Relaxed structures from a DFT study of the aqueous equilibrium [Hg(NH3)5]²⁺ + NH3 ⇌ [Hg(NH3)6]²⁺

They can include metastable forms and fragments. Learned potentials proposed many of the starting structures.

A dissolved species (18 H, 1 Hg and 6 N atoms, charge +2, singlet), relaxed in B3LYP-D4 in a continuum of water:
25
pbc="F F F"
Hg -0.002 0.001 0.001
N 1.191 -1.958 0.933
H 1.596 -2.533 0.191
H 0.569 -2.558 1.479
H 1.956 -1.672 1.548
N -1.153 1.941 -1.018
H -0.751 2.826 -0.702
H -2.146 1.954 -0.778
H -1.086 1.922 -2.038
N 0.895 1.483 1.764
H 1.591 2.134 1.393
H 0.153 2.041 2.192
H 1.345 0.95 2.511
N 1.992 0.442 -1.394
H 2.122 -0.286 -2.099
H 1.921 1.334 -1.887
H 2.842 0.473 -0.827
N -0.998 -1.424 -1.757
H -0.866 -2.418 -1.558
H -0.581 -1.238 -2.672
H -2.003 -1.261 -1.842
N -1.928 -0.484 1.471
H -1.633 -0.599 2.443
H -2.616 0.272 1.45
H -2.409 -1.342 1.194

A dissolved species with 12 outer waters (42 H, 1 Hg, 6 N and 12 O atoms, charge +2, singlet), relaxed in B3LYP-D4 in a continuum of water:
61
pbc="F F F"
Hg 0.38 -1.519 1.597
N 2.435 -2.796 1.104
H 3.075 -2.238 0.528
H 2.228 -3.659 0.599
H 2.929 -3.054 1.96
N -1.744 -0.361 2.137
H -1.604 0.635 2.311
H -2.209 -0.756 2.955
H -2.378 -0.448 1.338
N 1.573 -0.328 3.402
H 2.452 0.028 3.01
H 1.034 0.469 3.745
H 1.798 -0.916 4.206
N 1.03 0.363 0.173
H 0.725 0.259 -0.793
H 0.624 1.229 0.538
H 2.044 0.469 0.165
N -0.771 -2.679 -0.23
H -0.846 -3.686 -0.085
H -0.284 -2.515 -1.117
H -1.716 -2.298 -0.326
N -0.305 -3.314 3.218
H 0.442 -3.995 3.369
H -0.55 -2.923 4.13
H -1.121 -3.829 2.879
O -0.519 2.792 -1.576
H -1.026 3.54 -1.926
H -0.521 2.902 -0.588
O -2.76 0.627 -4.8
H -3.431 1.328 -4.791
H -2.168 0.868 -5.531
O 2.908 -0.005 -2.689
H 2.614 0.93 -2.58
H 2.076 -0.531 -2.753
O -3.239 -0.578 -0.594
H -2.588 -0.265 -1.276
H -3.881 -1.115 -1.081
O -4.396 1.739 0.309
H -5.294 1.526 0.604
H -4.016 0.881 -0.008
O 4.123 0.471 1.888
H 4.533 1.341 1.777
H 4.183 0.043 1.001
O -2.877 2.968 2.201
H -2.942 2.461 3.024
H -3.453 2.485 1.553
O -1.432 0.333 -2.404
H -1.113 1.221 -2.111
H -1.898 0.484 -3.26
O -0.389 2.936 1.125
H 0.066 3.734 1.434
H -1.284 2.958 1.556
O 0.567 -1.485 -2.786
H 0.423 -1.905 -3.647
H -0.166 -0.824 -2.692
O 4.223 -0.885 -0.504
H 5.118 -1.107 -0.799
H 3.753 -0.543 -1.314
O 2.133 2.635 -2.338
H 1.178 2.731 -2.105
H 2.254 3.174 -3.134
